Relaxed crystal structures

BaCo2NbN3 (Cc), relaxed in r2SCAN:
{"group": "Cc", "cell": {"a": 5.768, "b": 5.789, "c": 12.536, "beta": 101.72}, "sites": [["Ba", "4a", 0, 0.1101, 0], ["Co", "4a", 0.0528, 0.3899, 0.6203], ["Co", "4a", 0.3193, 0.3416, 0.2477], ["Nb", "4a", 0.4042, 0.1162, 0.8173], ["N", "4a", 0.1083, 0.1016, 0.2934], ["N", "4a", 0.1161, 0.3705, 0.7676], ["N", "4a", 0.4779, 0.1103, 0.9726]]}

BaCo2NbN3 (Pm), relaxed in r2SCAN:
{"group": "Pm", "cell": {"a": 4.061, "b": 4.102, "c": 6.408, "beta": 106.12}, "sites": [["Ba", "1a", 0, 0, 0], ["Co", "1a", 0.352, 0, 0.5073], ["Co", "1b", 0.3988, 0.5, 0.7588], ["Nb", "1b", 0.6884, 0.5, 0.363], ["N", "1a", 0.7726, 0, 0.4074], ["N", "1b", 0.2526, 0.5, 0.4646], ["N", "1b", 0.5447, 0.5, 0.0535]]}

BaCu2NbN3 (Cm), no spin, relaxed in r2SCAN:
{"group": "Cm", "cell": {"a": 12.116, "b": 4.062, "c": 4.214, "beta": 93.47}, "sites": [["Nb", "2a", 0, 0, 0], ["N", "2a", 0.8442, 0, 0.9574], ["N", "2a", 0.5412, 0, 0.919], ["N", "2a", 0.0359, 0, 0.4582], ["Cu", "2a", 0.5736, 0, 0.4257], ["Cu", "2a", 0.6937, 0, 0.944], ["Ba", "2a", 0.3215, 0, 0.4803]]}

BaCo2NbN3 (I4/mmm), relaxed in r2SCAN:
{"group": "I4/mmm", "cell": {"a": 4.122, "c": 23.02}, "sites": [["Co", "4c", 0, 0.5, 0], ["Co", "4e", 0, 0, 0.4425], ["N", "8g", 0, 0.5, 0.0832], ["Nb", "4e", 0, 0, 0.1016], ["N", "4e", 0, 0, 0.1831], ["Ba", "4e", 0, 0, 0.3108]]}

BaCo2NbN3 (P4/nmm), relaxed in r2SCAN:
{"group": "P4/nmm", "origin": 2, "cell": {"a": 4.051, "c": 12.035}, "sites": [["Co", "2a", 0.75, 0.25, 0], ["N", "2b", 0.75, 0.25, 0.5], ["N", "2c", 0.25, 0.25, 0.9897], ["Co", "2c", 0.25, 0.25, 0.1373], ["N", "2c", 0.25, 0.25, 0.292], ["Nb", "2c", 0.25, 0.25, 0.4449], ["Ba", "2c", 0.25, 0.25, 0.7643]]}

BaCo2NbN3 (Cm), relaxed in r2SCAN:
{"group": "Cm", "cell": {"a": 5.846, "b": 22.923, "c": 5.837, "beta": 91.62}, "sites": [["Ba", "4b", 0, 0.1888, 0], ["Ba", "4b", 0.0052, 0.3108, 0.4973], ["Co", "2a", 0.1924, 0, 0.8121], ["Co", "2a", 0.2446, 0, 0.2471], ["Co", "2a", 0.698, 0, 0.301], ["Co", "2a", 0.7444, 0, 0.7513], ["Co", "4b", 0.4378, 0.0587, 0.5573], ["Co", "4b", 0.4387, 0.4469, 0.051], ["Nb", "4b", 0.491, 0.1021, 0.0076], ["Nb", "4b", 0.4922, 0.3985, 0.5089], ["N", "4b", 0.2017, 0.0824, 0.7978], ["N", "4b", 0.2105, 0.4162, 0.2874], ["N", "4b", 0.2187, 0.4174, 0.7614], ["N", "4b", 0.2355, 0.0821, 0.2772], ["N", "4b", 0.4881, 0.1839, 0.0077], ["N", "4b", 0.4931, 0.3169, 0.511]]}

BaCu2NbN3 (Cmc21), no spin, relaxed in r2SCAN:
{"group": "Cmc2_1", "cell": {"a": 22.838, "b": 6.685, "c": 5.798}, "sites": [["Cu", "4a", 0, 0.0719, 0], ["Cu", "4a", 0, 0.6625, -0.0739], ["Cu", "8b", 0.068, 0.3799, 0.0607], ["N", "8b", 0.0825, 0.0953, -0.0054], ["N", "8b", 0.0818, 0.6366, -0.0702], ["Nb", "8b", 0.1051, 0.8388, 0.1571], ["N", "8b", 0.1871, 0.8341, 0.1579], ["Ba", "8b", 0.1916, 0.261, 0.1791]]}

BaCo2NbN3 (P-4m2), relaxed in r2SCAN:
{"group": "P-4m2", "cell": {"a": 5.826, "c": 11.832}, "sites": [["Ba", "2e", 0, 0, 0.3575], ["Ba", "2f", 0.5, 0.5, 0.3336], ["Co", "2e", 0, 0, 0.1233], ["Co", "2g", 0, 0.5, 0.4928], ["Co", "4h", 0.2662, 0.2662, 0], ["Nb", "2g", 0, 0.5, 0.1728], ["Nb", "2g", 0, 0.5, 0.8102], ["N", "2g", 0, 0.5, 0.3423], ["N", "2g", 0, 0.5, 0.6458], ["N", "8l", 0.2357, 0.242, 0.8431]]}

BaCo2NbN3 (P21/m), relaxed in r2SCAN:
{"group": "P2_1/m", "cell": {"a": 4.176, "b": 4.054, "c": 11.598, "beta": 92.37}, "sites": [["Co", "2e", 0.7031, 0.25, -0.0004], ["Co", "2e", 0.8096, 0.75, 0.1216], ["N", "2e", 0.7491, 0.25, 0.1634], ["N", "2e", 0.2962, 0.75, 0.165], ["Nb", "2e", 0.2282, 0.25, 0.2035], ["N", "2e", 0.2487, 0.25, 0.3653], ["Ba", "2e", 0.7287, 0.75, 0.3798]]}

BaCo2NbN3 (P21/m), relaxed in r2SCAN:
{"group": "P2_1/m", "cell": {"a": 4.086, "b": 4.066, "c": 58.213, "beta": 90.51}, "sites": [["Co", "2e", 0.7455, 0.25, 0], ["Co", "2e", 0.2474, 0.25, 0.0236], ["Co", "2e", 0.7582, 0.75, 0.024], ["Co", "2e", 0.7455, 0.25, 0.0455], ["Co", "2e", 0.2651, 0.75, 0.0459], ["Co", "2e", 0.7789, 0.75, 0.071], ["N", "2e", 0.7295, 0.25, 0.0788], ["N", "2e", 0.2694, 0.75, 0.0795], ["Nb", "2e", 0.2114, 0.25, 0.0875], ["N", "2e", 0.2162, 0.25, 0.1197], ["Ba", "2e", 0.7009, 0.75, 0.1239], ["Ba", "2e", 0.2073, 0.25, 0.1711], ["N", "2e", 0.727, 0.75, 0.1735], ["Nb", "2e", 0.728, 0.75, 0.2062], ["N", "2e", 0.7892, 0.25, 0.2136], ["N", "2e", 0.2555, 0.75, 0.2137], ["Co", "2e", 0.3107, 0.25, 0.2225], ["Co", "2e", 0.8131, 0.25, 0.2477], ["N", "2e", 0.7612, 0.75, 0.2562], ["N", "2e", 0.2943, 0.25, 0.2566], ["Nb", "2e", 0.2359, 0.75, 0.2642], ["N", "2e", 0.2424, 0.75, 0.2966], ["Ba", "2e", 0.7252, 0.25, 0.2999], ["Ba", "2e", 0.2313, 0.75, 0.3468], ["N", "2e", 0.7491, 0.25, 0.35], ["Nb", "2e", 0.7497, 0.25, 0.3824], ["N", "2e", 0.8093, 0.75, 0.3903], ["N", "2e", 0.2761, 0.25, 0.39], ["Co", "2e", 0.327, 0.75, 0.3993], ["Co", "2e", 0.8307, 0.75, 0.4245], ["N", "2e", 0.7804, 0.25, 0.4329], ["N", "2e", 0.3132, 0.75, 0.4332], ["Nb", "2e", 0.2546, 0.25, 0.4408], ["N", "2e", 0.2612, 0.25, 0.4733], ["Ba", "2e", 0.744, 0.75, 0.4766]]}

BaCo2NbN3 (Pmc21), relaxed in r2SCAN:
{"group": "Pmc2_1", "cell": {"a": 4.051, "b": 23.435, "c": 4.089}, "sites": [["Co", "2a", 0, 0.0262, 0.755], ["Co", "2b", 0.5, 0.027, 0.2845], ["Co", "2b", 0.5, 0.0918, 0.7928], ["N", "2a", 0, 0.1118, 0.7455], ["N", "2b", 0.5, 0.1122, 0.2828], ["Nb", "2a", 0, 0.1327, 0.2267], ["N", "2a", 0, 0.2129, 0.2283], ["Ba", "2b", 0.5, 0.2225, 0.7127], ["Ba", "2a", 0, 0.3399, 0.2139], ["N", "2b", 0.5, 0.3468, 0.7331], ["Nb", "2b", 0.5, 0.4277, 0.7301], ["N", "2b", 0.5, 0.4469, 0.2568], ["N", "2a", 0, 0.4466, 0.7908], ["Co", "2a", 0, 0.4684, 0.3107]]}

BaCu2NbN3 (P21/m), no spin, relaxed in r2SCAN:
{"group": "P2_1/m", "cell": {"a": 4.306, "b": 4.098, "c": 11.349, "beta": 93.47}, "sites": [["Cu", "2e", 0.6905, 0.25, -0.0024], ["Cu", "2e", 0.8303, 0.75, 0.1146], ["N", "2e", 0.751, 0.25, 0.1662], ["N", "2e", 0.2886, 0.75, 0.1725], ["Nb", "2e", 0.2217, 0.25, 0.2053], ["N", "2e", 0.251, 0.25, 0.3693], ["Ba", "2e", 0.7262, 0.75, 0.3763]]}

BaCo2NbN3 (P21/c), relaxed in r2SCAN:
{"group": "P2_1/c", "cell": {"a": 7.901, "b": 8.72, "c": 6.121, "beta": 100.53}, "sites": [["Ba", "4e", 0.2464, 0.1058, 0.4776], ["Co", "4e", 0.1201, 0.7251, 0.7536], ["Co", "4e", 0.1256, 0.0213, 0.9467], ["Nb", "4e", 0.3997, 0.6368, 0.5369], ["N", "4e", 0.0193, 0.6655, 0.4585], ["N", "4e", 0.3504, 0.0869, 0.9329], ["N", "4e", 0.3806, 0.6789, 0.8464]]}

BaCu2NbN3 (P21/c), no spin, relaxed in r2SCAN:
{"group": "P2_1/c", "cell": {"a": 8.094, "b": 8.63, "c": 6.288, "beta": 102.68}, "sites": [["Ba", "4e", 0.2351, 0.1114, 0.4651], ["Cu", "4e", 0.1244, 0.7316, 0.73], ["Cu", "4e", 0.1259, 0.0077, 0.9243], ["Nb", "4e", 0.4066, 0.6406, 0.5342], ["N", "4e", 0.0005, 0.6811, 0.4351], ["N", "4e", 0.3523, 0.083, 0.9314], ["N", "4e", 0.3898, 0.6803, 0.8359]]}

BaCo2NbN3 (P21/c), relaxed in HSE06:
{"group": "P2_1/c", "cell": {"a": 8.041, "b": 8.699, "c": 6.229, "beta": 101.63}, "sites": [["Ba", "4e", 0.2512, 0.1026, 0.4786], ["Co", "4e", 0.124, 0.7338, 0.743], ["Co", "4e", 0.1272, 0.0204, 0.9421], ["Nb", "4e", 0.4007, 0.6378, 0.5323], ["N", "4e", 0.0177, 0.6719, 0.453], ["N", "4e", 0.355, 0.0864, 0.9333], ["N", "4e", 0.3897, 0.6823, 0.8373]]}

BaCo2NbN3 (P21/m), relaxed in HSE06:
{"group": "P2_1/m", "cell": {"a": 4.202, "b": 4.094, "c": 11.484, "beta": 92.51}, "sites": [["Co", "2e", 0.7087, 0.25, -0.0008], ["Co", "2e", 0.8061, 0.75, 0.1214], ["N", "2e", 0.7525, 0.25, 0.1682], ["N", "2e", 0.2928, 0.75, 0.1683], ["Nb", "2e", 0.2297, 0.25, 0.2052], ["N", "2e", 0.2531, 0.25, 0.3665], ["Ba", "2e", 0.7297, 0.75, 0.3781]]}
